Relaxed surfaces of BaB6 (Pm-3m)

Miller indices refer to the conventional cell with roughly a = 4.3 Å. A slab's termination, or an adsorbate's site, needn't be the most stable one. Unless it was free, the lattice is the bulk crystal's, which may come from another functional.

A (111) slab (30 B and 5 Ba atoms), relaxed in r2SCAN:
35
Lattice="6.0354 0 0 3.0177 5.2268 0 0 0 26.6698" pbc="T T F"
B 6.035 0.942 8.158
Ba 3.018 1.742 8.171
B 3.833 4.756 8.158
B 8.238 4.756 8.158
B 6.035 2.463 8.874
B 5.151 3.995 8.874
B 6.92 3.995 8.874
B 5.146 2.971 10.349
B 6.925 2.971 10.349
B 6.035 4.512 10.349
Ba 0 0 10.973
B 3.018 0.715 11.352
B 2.128 2.256 11.352
B 3.907 2.256 11.352
B 2.128 1.228 12.813
B 3.908 1.228 12.813
B 3.018 2.77 12.813
Ba 6.035 3.485 13.335
B 0.89 0.514 13.857
B 5.145 0.514 13.857
B 3.018 4.199 13.857
B 6.035 1.027 15.318
B 3.907 4.713 15.318
B 8.164 4.713 15.318
Ba 3.018 1.742 15.697
B 6.035 2.457 16.321
B 5.146 3.998 16.321
B 6.925 3.998 16.321
B 5.151 2.974 17.796
B 6.92 2.974 17.796
B 6.035 4.506 17.796
Ba 0 0 18.498
B 3.018 0.801 18.512
B 2.202 2.213 18.512
B 3.833 2.213 18.512

A (100) slab (48 B and 8 Ba atoms), relaxed in r2SCAN:
56
Lattice="6.0354 0 0 0 6.0354 0 0 0 32.8707" pbc="T T F"
Ba 0 0 7.95
B 3.018 0 8.917
B 0 3.018 8.917
B 2.122 0.912 10.06
B 3.913 0.912 10.06
B 0.912 2.122 10.06
B 5.124 2.122 10.06
B 0.912 3.913 10.06
B 5.124 3.913 10.06
B 2.122 5.124 10.06
B 3.913 5.124 10.06
B 3.018 0 11.282
B 0 3.018 11.282
Ba 0 0 12.18
Ba 3.018 3.018 12.162
B 3.018 0 13.06
B 0 3.018 13.06
B 2.128 0.89 14.305
B 3.908 0.89 14.305
B 0.89 2.128 14.305
B 5.146 2.128 14.305
B 0.89 3.908 14.305
B 5.146 3.908 14.305
B 2.128 5.146 14.305
B 3.908 5.146 14.305
B 3.018 0 15.555
B 0 3.018 15.555
Ba 0 0 16.437
Ba 3.018 3.018 16.434
B 3.018 0 17.315
B 0 3.018 17.315
B 2.128 0.89 18.566
B 3.907 0.89 18.566
B 0.89 2.128 18.566
B 5.146 2.128 18.566
B 0.89 3.907 18.566
B 5.146 3.907 18.566
B 2.128 5.146 18.566
B 3.907 5.146 18.566
B 3.018 0 19.81
B 0 3.018 19.81
Ba 0 0 20.709
Ba 3.018 3.018 20.691
B 3.018 0 21.589
B 0 3.018 21.589
B 2.106 0.895 22.81
B 3.929 0.895 22.81
B 0.895 2.106 22.81
B 5.14 2.106 22.81
B 0.895 3.929 22.81
B 5.14 3.929 22.81
B 2.106 5.14 22.81
B 3.929 5.14 22.81
B 3.018 0 23.954
B 0 3.018 23.954
Ba 3.018 3.018 24.921

A (110) slab (48 B and 8 Ba atoms), relaxed in r2SCAN:
56
Lattice="6.0354 0 0 0 8.5353 0 0 0 27.8708" pbc="T T F"
Ba 3.018 4.268 7.928
B 0 3.485 8.17
B 0 5.051 8.17
B 0.773 2.257 9.019
B 5.262 2.257 9.019
B 0.773 6.279 9.019
B 5.262 6.279 9.019
B 2.156 2.151 9.995
B 3.879 2.151 9.995
B 2.156 6.384 9.995
B 3.879 6.384 9.995
Ba 0 0 10.812
B 3.018 0.87 10.874
B 3.018 3.398 10.92
B 3.018 5.138 10.92
B 3.018 7.666 10.874
Ba 0 4.268 11.104
B 2.129 2.131 11.785
B 3.906 2.131 11.785
B 2.129 6.404 11.785
B 3.906 6.404 11.785
B 0.888 2.129 13.046
B 5.147 2.129 13.046
B 0.888 6.406 13.046
B 5.147 6.406 13.046
Ba 3.018 0 13.906
B 0 0.879 13.922
B 0 3.389 13.949
B 0 5.147 13.949
B 0 7.656 13.922
Ba 3.018 4.268 13.964
B 0.888 2.138 14.825
B 5.147 2.138 14.825
B 0.888 6.397 14.825
B 5.147 6.397 14.825
B 2.129 2.137 16.085
B 3.906 2.137 16.085
B 2.129 6.399 16.085
B 3.906 6.399 16.085
Ba 0 0 16.766
B 3.018 0.87 16.951
B 3.018 3.398 16.996
B 3.018 5.137 16.996
B 3.018 7.665 16.951
Ba 0 4.268 17.059
B 2.156 2.117 17.875
B 3.879 2.117 17.875
B 2.156 6.419 17.875
B 3.879 6.419 17.875
B 0.773 2.011 18.851
B 5.262 2.011 18.851
B 0.773 6.524 18.851
B 5.262 6.524 18.851
B 0 0.783 19.701
B 0 7.752 19.701
Ba 3.018 0 19.943

A (211) slab (72 B and 12 Ba atoms), relaxed in r2SCAN:
84
Lattice="6.0354 0 0 0 14.7836 0 0 0 26.2536" pbc="T T F"
Ba 0 0.155 7.889
B 3.018 0.542 8.691
B 0.827 2.946 8.688
B 5.209 2.946 8.688
B 0.86 10.502 8.735
B 5.175 10.502 8.735
B 3.018 8.167 8.863
B 0 11.804 9.014
B 2.121 1.964 9.088
B 3.914 1.964 9.088
B 0 4.258 9.133
B 2.044 9.44 9.109
B 3.992 9.44 9.109
Ba 3.018 4.926 9.455
Ba 3.018 12.395 9.537
B 2.12 0.526 10.189
B 3.915 0.526 10.189
B 2.063 7.904 10.178
B 3.972 7.904 10.178
B 0 5.465 10.325
B 0 12.905 10.331
B 3.018 9.327 10.626
B 3.018 1.96 10.655
B 0.882 6.889 10.86
B 5.154 6.889 10.86
B 0.895 14.314 10.888
B 5.14 14.314 10.888
Ba 0 2.449 11.499
Ba 0 9.831 11.485
B 0.894 5.446 11.877
B 5.142 5.446 11.877
B 0.89 12.84 11.872
B 5.146 12.84 11.872
B 3.018 2.993 12.102
B 3.018 10.368 12.11
B 0 6.894 12.395
B 0 14.287 12.412
B 2.128 4.429 12.607
B 3.908 4.429 12.607
B 2.127 11.819 12.599
B 3.908 11.819 12.599
Ba 3.018 0.02 13.13
Ba 3.018 7.372 13.123
B 2.128 2.963 13.646
B 3.908 2.963 13.646
B 2.127 10.357 13.655
B 3.908 10.357 13.655
B 0 7.888 13.842
B 0 0.498 13.859
B 3.018 11.808 14.143
B 3.018 4.399 14.152
B 0.894 1.946 14.376
B 5.142 1.946 14.376
B 0.89 9.336 14.382
B 5.146 9.336 14.382
Ba 0 4.943 14.755
Ba 0 12.344 14.768
B 0.882 0.502 15.394
B 5.154 0.502 15.394
B 0.895 7.861 15.365
B 5.14 7.861 15.365
B 3.018 5.432 15.599
B 3.018 12.849 15.628
B 0 1.927 15.928
B 0 9.27 15.922
B 2.12 6.866 16.065
B 3.915 6.866 16.065
B 2.063 14.271 16.076
B 3.972 14.271 16.076
Ba 3.018 9.78 16.717
Ba 3.018 2.466 16.798
B 0 3.134 17.12
B 2.044 12.736 17.145
B 3.992 12.736 17.145
B 2.121 5.428 17.166
B 3.914 5.428 17.166
B 0 10.372 17.24
B 3.018 14.008 17.39
B 0.86 11.673 17.518
B 5.175 11.673 17.518
B 0.827 4.445 17.566
B 5.209 4.445 17.566
B 3.018 6.85 17.563
Ba 0 7.237 18.365
